Relaxed structures: P4/nmm BiOBr(001) on P63/mmc TlInS2(0001)

5 cells of BiOBr(001) on 6 of TlInS2(0001), with [100] along [2-1-10]; the film is strained by +1.7% and −2.1% in the plane and +0.7% along its normal. The learned potential PET-MAD placed the film on the substrate, for up to three pairs of terminations. DFT then relaxed up to 6 Å on each side of the interface, with the rest of the substrate held and the rest of the film rigid, and the same atoms of each slab alone.

The interface (30 Bi, 30 Br, 18 In, 30 O, 36 S and 18 Tl atoms), relaxed in r2SCAN+rVV10:
162
Lattice="-1.9211 3.3274 0 -17.2897 -9.9822 0 0 0 60.48" pbc="T T F"
Tl -15.337 -8.852 6.992
Tl -9.574 -5.525 6.992
Tl -3.81 -2.198 6.992
S -17.275 -7.752 8.93
S -11.511 -4.425 8.93
S -5.748 -1.098 8.93
S -13.463 -7.77 8.967
S -7.7 -4.443 8.967
S -1.937 -1.115 8.967
In -11.546 -6.663 10.389
In -15.35 -6.643 10.388
In -9.586 -3.315 10.388
In -5.782 -3.336 10.389
In -3.823 0.012 10.388
In -0.019 -0.008 10.389
S -15.391 -8.884 11.828
S -9.628 -5.557 11.828
S -13.432 -5.534 11.833
S -7.669 -2.207 11.833
S -3.865 -2.229 11.828
S -1.905 1.121 11.833
Tl -17.29 -7.764 14.105
Tl -13.448 -7.764 14.105
Tl -11.526 -4.436 14.105
Tl -7.684 -4.436 14.105
Tl -5.763 -1.109 14.105
Tl -1.921 -1.109 14.105
S -15.369 -8.873 16.378
S -13.447 -5.546 16.378
S -9.605 -5.546 16.378
S -7.684 -2.218 16.378
S -3.842 -2.218 16.378
S -1.921 1.109 16.378
In -15.369 -6.655 17.822
In -11.526 -6.655 17.822
In -9.605 -3.327 17.822
In -5.763 -3.327 17.822
In -3.842 0 17.822
In 0 0 17.822
S -17.29 -7.764 19.266
S -13.448 -7.764 19.266
S -11.526 -4.436 19.266
S -7.684 -4.436 19.266
S -5.763 -1.109 19.266
S -1.921 -1.109 19.266
Tl -15.369 -8.873 21.539
Tl -13.447 -5.546 21.539
Tl -9.605 -5.546 21.539
Tl -7.684 -2.218 21.539
Tl -3.842 -2.218 21.539
Tl -1.921 1.109 21.539
S -3.838 2.219 23.729
S -17.251 -7.744 23.809
S -15.377 -4.443 23.844
S -11.505 -4.426 23.837
S -9.624 -1.122 23.815
S -5.762 -1.11 23.762
In -3.826 0.007 25.146
In -7.703 -0.013 25.246
In -1.924 3.323 25.232
In -15.341 -6.642 25.287
In -13.454 -3.333 25.295
In -9.582 -3.316 25.266
S -5.741 1.118 26.619
S -1.944 1.093 26.608
S -17.315 -5.565 26.745
S -13.421 -5.533 26.724
S -11.519 -2.218 26.748
S -7.647 -2.199 26.685
Tl -5.676 -1.065 28.528
Tl -17.449 -7.863 28.586
Tl -11.528 -4.443 28.656
Br -10.615 -1.718 31.441
Br -3.713 2.268 31.421
Br -17.503 -5.693 31.501
Br -14.113 -3.737 31.45
Br -7.204 0.253 31.518
Bi -11.396 -4.388 33.034
Bi -1.029 1.597 33.047
Bi -14.847 -6.381 33.052
Bi -7.95 -2.399 33.056
Bi -4.472 -0.391 33.054
O -16.59 -7.386 34.272
O -13.115 -5.38 34.269
O -15.81 -4.718 34.325
O -9.68 -3.397 34.27
O -12.357 -2.725 34.296
O -6.207 -1.391 34.275
O -8.908 -0.733 34.325
O -2.75 0.605 34.268
O -5.434 1.272 34.31
O -1.989 3.262 34.304
Bi -17.539 -5.716 35.536
Bi -14.082 -3.72 35.536
Bi -10.636 -1.731 35.539
Bi -7.175 0.267 35.539
Bi -3.71 2.268 35.545
Br -14.855 -6.385 37.088
Br -11.397 -4.388 37.088
Br -7.939 -2.392 37.088
Br -4.481 -0.395 37.088
Br -1.024 1.601 37.088
Br -17.545 -5.715 39.668
Br -14.087 -3.719 39.668
Br -10.629 -1.723 39.668
Br -7.171 0.274 39.668
Br -3.713 2.27 39.668
Bi -14.858 -6.382 41.224
Bi -11.4 -4.385 41.224
Bi -7.942 -2.389 41.224
Bi -4.485 -0.393 41.224
Bi -1.027 1.604 41.224
O -16.586 -7.381 42.459
O -13.128 -5.385 42.459
O -15.818 -4.718 42.497
O -9.67 -3.388 42.459
O -12.36 -2.722 42.497
O -6.212 -1.392 42.459
O -8.902 -0.726 42.497
O -2.754 0.605 42.459
O -5.444 1.271 42.497
O -1.986 3.267 42.497
Bi -17.542 -5.715 43.731
Bi -14.084 -3.719 43.731
Bi -10.626 -1.722 43.731
Bi -7.168 0.274 43.731
Bi -3.71 2.27 43.731
Br -14.855 -6.385 45.288
Br -11.397 -4.388 45.288
Br -7.939 -2.392 45.288
Br -4.481 -0.395 45.288
Br -1.024 1.601 45.288
Br -17.545 -5.715 47.869
Br -14.087 -3.719 47.869
Br -10.629 -1.723 47.869
Br -7.171 0.274 47.869
Br -3.713 2.27 47.869
Bi -14.864 -6.381 49.407
Bi -11.406 -4.385 49.407
Bi -7.948 -2.388 49.407
Bi -4.49 -0.392 49.407
Bi -1.032 1.604 49.407
O -16.588 -7.381 50.635
O -13.13 -5.385 50.635
O -9.673 -3.389 50.635
O -6.215 -1.392 50.635
O -2.757 0.604 50.635
O -15.821 -4.718 50.676
O -12.364 -2.721 50.676
O -8.906 -0.725 50.676
O -5.448 1.272 50.676
O -1.99 3.268 50.676
Bi -17.55 -5.719 51.901
Bi -14.092 -3.722 51.901
Bi -10.634 -1.726 51.901
Bi -7.176 0.271 51.901
Bi -3.718 2.267 51.901
Br -14.858 -6.382 53.495
Br -11.4 -4.386 53.495
Br -7.943 -2.389 53.495
Br -4.485 -0.393 53.495
Br -1.027 1.604 53.495

The strained slab of P4/nmm BiOBr(001) alone (30 Bi, 30 Br and 30 O atoms), relaxed in r2SCAN+rVV10:
90
Lattice="-1.9211 3.3274 0 -17.2897 -9.9822 0 0 0 35.84" pbc="T T F"
Br -17.54 -5.723 6.909
Br -14.082 -3.727 6.909
Br -10.624 -1.731 6.907
Br -7.167 0.266 6.909
Br -3.709 2.263 6.909
Bi -14.851 -6.389 8.492
Bi -11.392 -4.392 8.491
Bi -7.935 -2.396 8.491
Bi -4.477 -0.399 8.491
Bi -1.019 1.597 8.492
O -16.579 -7.387 9.717
O -13.121 -5.391 9.716
O -9.663 -3.394 9.717
O -6.206 -1.399 9.716
O -2.747 0.598 9.716
O -15.811 -4.725 9.756
O -12.353 -2.729 9.756
O -8.895 -0.732 9.756
O -5.437 1.265 9.756
O -1.979 3.261 9.756
Bi -17.54 -5.724 10.982
Bi -14.082 -3.727 10.982
Bi -10.624 -1.731 10.982
Bi -7.166 0.266 10.982
Bi -3.708 2.262 10.982
Br -14.849 -6.389 12.533
Br -11.391 -4.392 12.533
Br -7.933 -2.396 12.533
Br -4.475 -0.4 12.533
Br -1.017 1.597 12.533
Br -17.539 -5.72 15.113
Br -14.081 -3.723 15.113
Br -10.623 -1.727 15.113
Br -7.165 0.27 15.113
Br -3.707 2.266 15.113
Bi -14.852 -6.386 16.67
Bi -11.394 -4.39 16.67
Bi -7.936 -2.393 16.67
Bi -4.478 -0.397 16.67
Bi -1.02 1.6 16.67
O -16.58 -7.386 17.904
O -13.122 -5.389 17.904
O -15.812 -4.723 17.942
O -9.664 -3.393 17.904
O -12.354 -2.726 17.942
O -6.206 -1.396 17.904
O -8.896 -0.73 17.942
O -2.748 0.6 17.904
O -5.438 1.267 17.942
O -1.98 3.263 17.942
Bi -17.536 -5.72 19.177
Bi -14.078 -3.723 19.177
Bi -10.62 -1.727 19.177
Bi -7.162 0.27 19.177
Bi -3.704 2.266 19.177
Br -14.849 -6.389 20.734
Br -11.391 -4.392 20.734
Br -7.933 -2.396 20.734
Br -4.475 -0.4 20.734
Br -1.017 1.597 20.734
Br -17.539 -5.72 23.314
Br -14.081 -3.723 23.314
Br -10.623 -1.727 23.314
Br -7.165 0.27 23.314
Br -3.707 2.266 23.314
Bi -14.858 -6.386 24.852
Bi -11.4 -4.389 24.852
Bi -7.942 -2.393 24.852
Bi -4.484 -0.396 24.852
Bi -1.026 1.6 24.852
O -16.582 -7.386 26.081
O -13.124 -5.389 26.081
O -15.815 -4.722 26.122
O -9.666 -3.393 26.081
O -12.357 -2.725 26.122
O -6.208 -1.396 26.081
O -8.899 -0.729 26.122
O -2.751 0.6 26.081
O -5.441 1.267 26.122
O -1.984 3.264 26.122
Bi -17.544 -5.723 27.346
Bi -14.086 -3.726 27.346
Bi -10.628 -1.73 27.346
Bi -7.17 0.266 27.346
Bi -3.712 2.263 27.346
Br -14.852 -6.386 28.941
Br -11.394 -4.39 28.941
Br -7.936 -2.393 28.941
Br -4.478 -0.397 28.941
Br -1.02 1.599 28.941
